Relaxed crystal structures

RuTaO4 (I41md), relaxed in r2SCANh:
{"group": "I4_1md", "cell": {"a": 6.721, "c": 5.94}, "sites": [["Ru", "4a", 0, 0, 0], ["Ta", "4a", 0, 0, 0.4812], ["O", "8b", 0, 0.201, 0.7365], ["O", "8b", 0, 0.2072, 0.2567]]}

MgRuO4 (Cmcm), relaxed in r2SCAN:
{"group": "Cmcm", "cell": {"a": 5.691, "b": 8.523, "c": 6.397}, "sites": [["Mg", "4a", 0, 0, 0], ["Ru", "4c", 0, 0.3595, 0.25], ["O", "8f", 0, 0.2409, 0.0284], ["O", "8g", 0.2617, 0.4785, 0.25]]}
